Relaxed structures: Fd-3m LaRh2(100) on P63/mmc Hf(0001)

3 cells of LaRh2(100) on 10 of Hf(0001), with [011] along [1-100]; the film is strained by +2.2% and −1.7% in the plane and −0.2% along its normal. The learned potential PET-MAD placed the film on the substrate, for up to three pairs of terminations. DFT then relaxed up to 6 Å on each side of the interface, with the rest of the substrate held and the rest of the film rigid, and the same atoms of each slab alone.

The interface (50 Hf, 21 La and 42 Rh atoms), relaxed in r2SCAN+rVV10:
113
Lattice="0 5.5126 0 -15.9136 0 0 0 0 38.4" pbc="T T F"
Hf -14.326 0.919 7.067
Hf -11.143 0.919 7.067
Hf -7.96 0.919 7.067
Hf -4.778 0.919 7.067
Hf -1.595 0.919 7.067
Hf -12.734 3.675 7.067
Hf -9.552 3.675 7.067
Hf -6.369 3.675 7.067
Hf -3.186 3.675 7.067
Hf -0.004 3.675 7.067
Hf -12.732 1.836 9.488
Hf -9.549 1.836 9.488
Hf -6.366 1.836 9.488
Hf -3.183 1.836 9.488
Hf -0.001 1.836 9.488
Hf -14.323 4.593 9.488
Hf -11.14 4.593 9.488
Hf -7.957 4.593 9.488
Hf -4.775 4.593 9.488
Hf -1.592 4.593 9.488
Hf -14.322 0.919 12.051
Hf -11.139 0.919 12.051
Hf -7.957 0.919 12.051
Hf -4.774 0.919 12.051
Hf -1.591 0.919 12.051
Hf -12.731 3.675 12.051
Hf -9.548 3.675 12.051
Hf -6.365 3.675 12.051
Hf -3.183 3.675 12.051
Hf 0 3.675 12.051
Hf -14.276 4.585 14.525
Hf -11.191 4.593 14.531
Hf -9.545 1.789 14.56
Hf -0.012 1.808 14.552
Hf -12.725 1.873 14.618
Hf -6.42 1.878 14.588
Hf -3.132 1.875 14.582
Hf -4.78 4.561 14.56
Hf -7.921 4.653 14.559
Hf -1.618 4.663 14.563
Hf -15.875 3.69 16.931
Hf -9.581 3.681 16.923
Hf -11.133 0.85 17.046
Hf -14.352 0.856 17.015
Hf -4.765 0.93 16.954
Hf -6.381 3.695 17.09
Hf -3.171 3.709 17.062
Hf -7.919 0.931 17.171
Hf -1.618 0.942 17.178
Hf -12.731 3.619 17.168
Rh -8.656 4.885 19.025
Rh -0.73 4.954 19.031
Rh -6.052 5.309 19
Rh -3.361 5.302 19.002
Rh -13.986 4.941 19.05
Rh -11.317 4.858 19.054
La -15.314 2.236 19.975
La -9.994 2.197 19.982
La -4.696 2.433 19.999
Rh -12.645 0.879 20.927
Rh -7.309 3.67 20.94
Rh -2.085 3.68 20.933
Rh -7.377 0.932 20.958
Rh -2.03 0.936 20.964
Rh -12.661 3.639 20.984
La -15.316 5.03 21.957
La -9.993 5.02 21.956
La -4.703 5.098 21.952
Rh -13.978 2.275 22.843
Rh -11.335 2.287 22.845
Rh -8.669 2.305 22.848
Rh -6.029 2.287 22.849
Rh -3.368 2.29 22.849
Rh -0.727 2.31 22.843
La -7.347 5.045 23.828
La -2.051 5.045 23.825
La -12.655 5.051 23.825
Rh -15.314 0.914 24.743
Rh -10.009 0.914 24.743
Rh -4.705 0.914 24.743
Rh -15.304 3.665 24.747
Rh -9.999 3.665 24.747
Rh -4.694 3.665 24.747
La -12.655 2.286 25.674
La -7.35 2.286 25.674
La -2.046 2.286 25.674
Rh -13.977 5.047 26.653
Rh -11.332 5.041 26.658
Rh -8.672 5.047 26.653
Rh -6.027 5.041 26.658
Rh -3.368 5.047 26.653
Rh -0.723 5.041 26.658
La -15.307 2.292 27.579
La -10.002 2.292 27.579
La -4.697 2.292 27.579
Rh -12.655 0.904 28.594
Rh -7.35 0.904 28.594
Rh -2.046 0.904 28.594
Rh -12.657 3.663 28.588
Rh -7.353 3.663 28.588
Rh -2.048 3.663 28.588
La -15.309 5.044 29.366
La -10.005 5.044 29.366
La -4.7 5.044 29.366
Rh -14.043 2.281 30.394
Rh -11.271 2.291 30.393
Rh -8.738 2.281 30.394
Rh -5.967 2.291 30.393
Rh -3.434 2.281 30.394
Rh -0.662 2.291 30.393
La -12.655 5.044 31.269
La -7.35 5.044 31.269
La -2.046 5.044 31.269

The strained slab of Fd-3m LaRh2(100) alone (21 La and 42 Rh atoms), relaxed in r2SCAN+rVV10:
63
Lattice="0 5.5126 0 -15.9136 0 0 0 0 25.6" pbc="T T F"
Rh -14.003 5.06 6.801
Rh -11.312 5.057 6.801
Rh -8.698 5.06 6.801
Rh -6.008 5.057 6.801
Rh -3.394 5.06 6.801
Rh -0.703 5.057 6.801
La -15.317 2.304 7.189
La -10.012 2.304 7.189
La -4.707 2.304 7.189
Rh -12.658 0.975 8.519
Rh -7.354 0.975 8.519
Rh -2.049 0.975 8.519
Rh -12.66 3.628 8.517
Rh -7.356 3.628 8.517
Rh -2.051 3.628 8.517
La -15.31 5.059 9.389
La -10.006 5.059 9.389
La -4.701 5.059 9.389
Rh -14.026 2.3 10.339
Rh -11.289 2.304 10.338
Rh -8.722 2.3 10.339
Rh -5.985 2.304 10.338
Rh -3.417 2.3 10.339
Rh -0.68 2.304 10.338
La -12.658 5.056 11.316
La -7.353 5.056 11.316
La -2.049 5.056 11.316
Rh -15.316 0.925 12.286
Rh -10.012 0.925 12.286
Rh -4.707 0.925 12.286
Rh -15.306 3.677 12.289
Rh -10.002 3.677 12.289
Rh -4.697 3.677 12.289
La -12.657 2.297 13.217
La -7.353 2.297 13.217
La -2.048 2.297 13.217
Rh -13.98 5.059 14.196
Rh -11.335 5.053 14.201
Rh -8.675 5.059 14.196
Rh -6.03 5.053 14.201
Rh -3.371 5.059 14.196
Rh -0.726 5.053 14.201
La -15.309 2.303 15.122
La -10.005 2.303 15.122
La -4.7 2.303 15.122
Rh -12.657 0.916 16.137
Rh -7.353 0.916 16.137
Rh -2.048 0.916 16.137
Rh -12.66 3.675 16.131
Rh -7.355 3.675 16.131
Rh -2.051 3.675 16.131
La -15.312 5.055 16.909
La -10.007 5.055 16.909
La -4.703 5.055 16.909
Rh -14.046 2.293 17.937
Rh -11.274 2.303 17.936
Rh -8.741 2.293 17.937
Rh -5.969 2.303 17.936
Rh -3.436 2.293 17.937
Rh -0.665 2.303 17.936
La -12.657 5.056 18.812
La -7.353 5.056 18.812
La -2.048 5.056 18.812

The interface (50 Hf, 21 La and 42 Rh atoms), relaxed in r2SCAN+rVV10:
113
Lattice="0 5.5126 0 -15.9136 0 0 0 0 38.4" pbc="T T F"
Hf -14.326 0.919 6.929
Hf -11.143 0.919 6.929
Hf -7.96 0.919 6.929
Hf -4.778 0.919 6.929
Hf -1.595 0.919 6.929
Hf -12.734 3.675 6.929
Hf -9.552 3.675 6.929
Hf -6.369 3.675 6.929
Hf -3.186 3.675 6.929
Hf -0.004 3.675 6.929
Hf -12.732 1.836 9.35
Hf -9.549 1.836 9.35
Hf -6.366 1.836 9.35
Hf -3.183 1.836 9.35
Hf -0.001 1.836 9.35
Hf -14.323 4.593 9.35
Hf -11.14 4.593 9.35
Hf -7.957 4.593 9.35
Hf -4.775 4.593 9.35
Hf -1.592 4.593 9.35
Hf -14.322 0.919 11.913
Hf -11.139 0.919 11.913
Hf -7.957 0.919 11.913
Hf -4.774 0.919 11.913
Hf -1.591 0.919 11.913
Hf -12.731 3.675 11.913
Hf -9.548 3.675 11.913
Hf -6.365 3.675 11.913
Hf -3.183 3.675 11.913
Hf 0 3.675 11.913
Hf -3.055 1.907 14.337
Hf -4.785 4.514 14.327
Hf -14.305 4.601 14.277
Hf -11.199 4.59 14.281
Hf -1.663 4.644 14.353
Hf -7.88 4.682 14.351
Hf -15.874 1.737 14.512
Hf -12.742 1.753 14.544
Hf -9.587 1.761 14.508
Hf -6.469 1.92 14.596
Hf -4.49 0.881 16.636
Hf -9.623 3.914 16.648
Hf -12.792 3.775 16.723
Hf -0.006 3.826 16.674
Hf -3.209 3.659 16.793
Hf -6.435 4.117 16.916
Hf -14.393 1.258 17.454
Hf -8.215 1.269 17.468
Hf -11.339 0.764 17.879
Hf -1.5 0.789 17.852
Rh -5.903 2.104 18.336
Rh -11.262 3.41 18.628
Rh -1.365 3.417 18.681
La -8.67 4.147 19.644
La -14.295 4.232 19.582
La -4.045 4.67 19.608
Rh -12.99 1.573 19.908
Rh -15.661 1.559 20.022
Rh -10.215 1.452 20.138
Rh -7.59 1.357 20.217
Rh -2.442 1.561 20.242
Rh -5.073 1.748 20.695
La -11.571 4.498 21.395
La -1.067 4.483 21.396
La -6.295 4.352 21.684
Rh -14.245 0.272 22.123
Rh -9.016 0.19 22.224
Rh -8.929 2.888 22.239
Rh -14.243 2.972 22.172
Rh -3.58 0.313 22.342
Rh -3.538 3.041 22.299
La -11.62 1.681 23.189
La -0.903 1.674 23.204
La -6.315 1.592 23.319
Rh -15.545 4.368 24.162
Rh -12.898 4.375 24.155
Rh -10.241 4.368 24.162
Rh -7.593 4.375 24.155
Rh -4.936 4.368 24.162
Rh -2.288 4.375 24.155
La -14.22 1.617 25.134
La -8.916 1.617 25.134
La -3.611 1.617 25.134
Rh -11.564 0.237 26.066
Rh -6.259 0.237 26.066
Rh -0.955 0.237 26.066
Rh -11.574 2.998 26.062
Rh -6.27 2.998 26.062
Rh -0.965 2.998 26.062
La -14.318 4.37 27.005
La -9.013 4.37 27.005
La -3.709 4.37 27.005
Rh -15.54 1.627 27.989
Rh -12.859 1.618 28.005
Rh -10.235 1.627 27.989
Rh -7.554 1.618 28.005
Rh -4.931 1.627 27.989
Rh -2.25 1.618 28.005
La -11.743 4.415 28.954
La -6.438 4.415 28.954
La -1.134 4.415 28.954
Rh -14.272 0.231 29.817
Rh -8.967 0.231 29.817
Rh -3.662 0.231 29.817
Rh -14.23 2.998 29.795
Rh -8.926 2.998 29.795
Rh -3.621 2.998 29.795
La -11.457 1.691 31.041
La -6.152 1.691 31.041
La -0.848 1.691 31.041
Rh -15.889 4.252 31.358
Rh -10.584 4.252 31.358
Rh -5.28 4.252 31.358

The strained slab of Fd-3m LaRh2(100) alone (21 La and 42 Rh atoms), relaxed in r2SCAN+rVV10:
63
Lattice="0 5.5126 0 -15.9136 0 0 0 0 25.6" pbc="T T F"
Rh -11.93 3.339 6.557
Rh -6.621 3.335 6.554
Rh -1.323 3.334 6.553
La -14.126 4.32 6.792
La -8.823 4.299 6.788
La -3.515 4.309 6.782
Rh -15.612 1.757 8.078
Rh -10.308 1.755 8.079
Rh -5.002 1.754 8.079
Rh -12.939 1.557 8.153
Rh -7.633 1.556 8.153
Rh -2.329 1.554 8.154
La -6.264 4.551 9.048
La -0.962 4.549 9.05
La -11.569 4.55 9.051
Rh -14.299 0.224 9.929
Rh -8.994 0.223 9.928
Rh -3.69 0.223 9.928
Rh -14.259 3.025 9.936
Rh -8.954 3.024 9.936
Rh -3.649 3.024 9.937
La -11.622 1.702 10.885
La -6.317 1.702 10.884
La -1.012 1.701 10.885
Rh -15.598 4.383 11.859
Rh -12.95 4.39 11.852
Rh -10.294 4.383 11.859
Rh -7.646 4.39 11.852
Rh -4.989 4.383 11.859
Rh -2.341 4.39 11.852
La -14.273 1.632 12.831
La -8.969 1.632 12.831
La -3.664 1.632 12.831
Rh -11.617 0.251 13.763
Rh -6.312 0.251 13.763
Rh -1.008 0.251 13.763
Rh -11.627 3.012 13.759
Rh -6.322 3.012 13.759
Rh -1.018 3.012 13.759
La -14.371 4.384 14.702
La -9.066 4.384 14.702
La -3.761 4.384 14.702
Rh -15.593 1.642 15.686
Rh -12.912 1.632 15.702
Rh -10.288 1.642 15.686
Rh -7.607 1.632 15.702
Rh -4.984 1.642 15.686
Rh -2.303 1.632 15.702
La -11.796 4.43 16.651
La -6.491 4.43 16.651
La -1.187 4.43 16.651
Rh -14.324 0.246 17.514
Rh -9.02 0.246 17.514
Rh -3.715 0.246 17.514
Rh -14.283 3.012 17.492
Rh -8.979 3.012 17.492
Rh -3.674 3.012 17.492
La -11.51 1.706 18.738
La -6.205 1.706 18.738
La -0.901 1.706 18.738
Rh -10.637 4.266 19.055
Rh -5.333 4.266 19.055
Rh -0.028 4.266 19.055

The interface (50 Hf, 21 La and 42 Rh atoms), relaxed in r2SCAN+rVV10:
113
Lattice="0 5.5126 0 -15.9136 0 0 0 0 38.4" pbc="T T F"
Hf -14.326 0.919 7.171
Hf -11.143 0.919 7.171
Hf -7.96 0.919 7.171
Hf -4.778 0.919 7.171
Hf -1.595 0.919 7.171
Hf -12.734 3.675 7.171
Hf -9.552 3.675 7.171
Hf -6.369 3.675 7.171
Hf -3.186 3.675 7.171
Hf -0.004 3.675 7.171
Hf -12.732 1.836 9.592
Hf -9.549 1.836 9.592
Hf -6.366 1.836 9.592
Hf -3.183 1.836 9.592
Hf -0.001 1.836 9.592
Hf -14.323 4.593 9.592
Hf -11.14 4.593 9.592
Hf -7.957 4.593 9.592
Hf -4.775 4.593 9.592
Hf -1.592 4.593 9.592
Hf -14.322 0.919 12.155
Hf -11.139 0.919 12.155
Hf -7.957 0.919 12.155
Hf -4.774 0.919 12.155
Hf -1.591 0.919 12.155
Hf -12.731 3.675 12.155
Hf -9.548 3.675 12.155
Hf -6.365 3.675 12.155
Hf -3.183 3.675 12.155
Hf 0 3.675 12.155
Hf -9.522 1.828 14.604
Hf -0.088 1.786 14.62
Hf -14.265 4.578 14.65
Hf -4.874 4.629 14.644
Hf -3.196 1.822 14.731
Hf -12.776 1.909 14.65
Hf -6.415 1.887 14.749
Hf -11.219 4.558 14.665
Hf -7.976 4.685 14.696
Hf -1.654 4.689 14.656
Hf -14.368 0.928 17.008
Hf -11.16 0.923 16.988
Hf -9.582 3.648 17.005
Hf -0.029 3.676 16.952
Hf -3.272 3.765 17.008
Hf -4.846 0.946 17.217
Hf -6.489 3.78 17.162
Hf -8.029 0.983 17.325
Hf -12.764 3.645 17.529
Hf -1.659 1.018 17.551
Rh -12.73 0.433 18.958
Rh -15.142 2.307 19.039
Rh -1.652 3.803 18.964
Rh -10.347 2.265 19.056
Rh -6.456 0.086 19.236
Rh -3.479 0.239 19.333
La -4.76 3.329 19.852
La -9.971 4.973 19.957
La -15.247 5.025 20.082
La -7.652 2.195 20.934
La -12.682 2.385 21.109
La -1.955 2.019 21.179
Rh -4.82 0.866 21.941
Rh -10.018 0.931 22.12
Rh -15.33 3.543 22.226
Rh -10.034 3.628 22.218
Rh -15.366 0.849 22.258
Rh -4.778 3.591 22.303
La -7.362 4.996 23.108
La -2.16 4.87 23.167
La -12.703 5.064 23.197
Rh -6.103 2.123 24.037
Rh -3.456 2.07 24.027
Rh -14.037 2.217 24.101
Rh -11.392 2.22 24.055
Rh -8.735 2.194 24.076
Rh -0.795 2.193 24.096
La -15.372 4.938 25.053
La -10.067 4.938 25.053
La -4.763 4.938 25.053
Rh -12.725 0.805 25.981
Rh -7.421 0.805 25.981
Rh -2.116 0.805 25.981
Rh -12.715 3.557 25.985
Rh -7.411 3.557 25.985
Rh -2.106 3.557 25.985
La -15.373 2.179 26.961
La -10.069 2.179 26.961
La -4.764 2.179 26.961
Rh -14.017 4.934 27.909
Rh -11.414 4.937 27.904
Rh -8.713 4.934 27.909
Rh -6.11 4.937 27.904
Rh -3.408 4.934 27.909
Rh -0.805 4.937 27.904
La -12.721 2.182 28.896
La -7.417 2.182 28.896
La -2.112 2.182 28.896
Rh -15.372 0.726 29.792
Rh -10.068 0.726 29.792
Rh -4.763 0.726 29.792
Rh -15.37 3.628 29.787
Rh -10.066 3.628 29.787
Rh -4.761 3.628 29.787
La -12.718 4.939 31.062
La -7.413 4.939 31.062
La -2.109 4.939 31.062
Rh -14.017 2.178 31.483
Rh -11.409 2.176 31.482
Rh -8.713 2.178 31.483
Rh -6.105 2.176 31.482
Rh -3.408 2.178 31.483
Rh -0.8 2.176 31.482

The strained slab of Fd-3m LaRh2(100) alone (21 La and 42 Rh atoms), relaxed in r2SCAN+rVV10:
63
Lattice="0 5.5126 0 -15.9136 0 0 0 0 25.6" pbc="T T F"
La -0.011 1.231 6.626
La -5.096 3.195 6.617
La -9.552 4.875 6.732
Rh -10.217 2.146 7.323
Rh -1.351 4.87 7.747
Rh -14.483 4.985 7.71
Rh -11.883 5.043 7.693
Rh -6.764 4.992 7.728
Rh -3.941 5.095 7.667
La -12.963 2.269 8.425
La -7.843 2.166 8.606
La -2.554 2.233 8.772
Rh -15.845 0.77 9.631
Rh -5.263 0.907 9.586
Rh -15.805 3.502 9.56
Rh -10.548 3.613 9.622
Rh -5.233 3.674 9.612
Rh -10.541 0.829 9.661
La -13.222 4.979 10.559
La -7.945 4.96 10.573
La -2.599 4.99 10.604
Rh -14.486 2.194 11.445
Rh -11.863 2.228 11.491
Rh -9.2 2.222 11.498
Rh -1.247 2.208 11.481
Rh -6.565 2.254 11.486
Rh -3.904 2.252 11.468
La -15.85 4.979 12.478
La -10.546 4.979 12.478
La -5.241 4.979 12.478
Rh -13.204 0.847 13.406
Rh -7.899 0.847 13.406
Rh -2.595 0.847 13.406
Rh -13.194 3.599 13.409
Rh -7.889 3.599 13.409
Rh -2.585 3.599 13.409
La -15.851 2.221 14.386
La -10.547 2.221 14.386
La -5.242 2.221 14.386
Rh -14.495 4.976 15.334
Rh -11.892 4.979 15.329
Rh -9.191 4.976 15.334
Rh -6.588 4.979 15.329
Rh -3.886 4.976 15.334
Rh -1.283 4.979 15.329
La -13.2 2.224 16.321
La -7.895 2.224 16.321
La -2.59 2.224 16.321
Rh -15.851 0.768 17.216
Rh -10.546 0.768 17.216
Rh -5.242 0.768 17.216
Rh -15.849 3.669 17.212
Rh -10.544 3.669 17.212
Rh -5.24 3.669 17.212
La -13.196 4.981 18.487
La -7.891 4.981 18.487
La -2.587 4.981 18.487
Rh -14.495 2.22 18.907
Rh -11.888 2.217 18.907
Rh -9.191 2.22 18.907
Rh -6.583 2.217 18.907
Rh -3.886 2.22 18.907
Rh -1.279 2.217 18.907
